Relaxed surfaces of Ta2C (P-3m1)

Miller indices refer to the conventional cell with roughly a = 3.1 Å, c = 5.0 Å. A slab's termination, or an adsorbate's site, needn't be the most stable one. Unless it was free, the lattice is the bulk crystal's, which may come from another functional.

A (0001) slab (2 C and 4 Ta atoms), relaxed in RPBE:
6
Lattice="3.1362 0 0 -1.5681 2.716 0 0 0 22.4009" pbc="T T F"
Ta 1.568 0.905 7.482
C 0 0 8.695
Ta 0 1.811 9.944
Ta 1.568 0.905 12.456
C 0 0 13.706
Ta 0 1.811 14.919

A (0001) slab with H added as an adsorbate (8 C, 1 H and 16 Ta atoms), relaxed in RPBE with the first 12 atoms held:
25
Lattice="6.2723 0 0 -3.1362 5.432 0 0 0 22.4009" pbc="T T F"
Ta 1.568 0.905 6.232
Ta 4.704 0.905 6.232
Ta 0 3.621 6.232
Ta 3.136 3.621 6.232
C 0 0 7.445
C 3.136 0 7.445
C -1.568 2.716 7.445
C 1.568 2.716 7.445
Ta 0 1.811 8.694
Ta 3.136 1.811 8.694
Ta -1.568 4.527 8.694
Ta 1.568 4.527 8.694
Ta 1.568 0.905 11.202
Ta 4.704 0.905 11.204
Ta 0 3.621 11.204
Ta 3.136 3.621 11.204
C -1.568 2.716 12.412
C 0 0 12.457
C 3.135 0 12.457
C 1.568 2.715 12.457
Ta -0.018 1.821 13.661
Ta 3.153 1.821 13.661
Ta -1.568 4.506 13.661
Ta 1.568 4.526 13.675
H 1.565 0.904 14.634

A (0001) slab with H added as an adsorbate (8 C, 1 H and 16 Ta atoms), relaxed in RPBE with the first 12 atoms held:
25
Lattice="6.2723 0 0 -3.1362 5.432 0 0 0 22.4009" pbc="T T F"
Ta 1.568 0.905 6.232
Ta 4.704 0.905 6.232
Ta 0 3.621 6.232
Ta 3.136 3.621 6.232
C 0 0 7.445
C 3.136 0 7.445
C -1.568 2.716 7.445
C 1.568 2.716 7.445
Ta 0 1.811 8.694
Ta 3.136 1.811 8.694
Ta -1.568 4.527 8.694
Ta 1.568 4.527 8.694
Ta 1.568 0.905 11.209
Ta 4.704 0.899 11.198
Ta 0.005 3.624 11.198
Ta 3.131 3.624 11.198
C -1.568 2.716 12.405
C 3.137 0 12.459
C 6.272 0 12.459
C 1.568 2.717 12.459
Ta -0.016 1.82 13.681
Ta 3.153 1.82 13.681
Ta -1.568 4.508 13.681
Ta 1.568 4.527 13.655
H -1.568 2.716 14.798
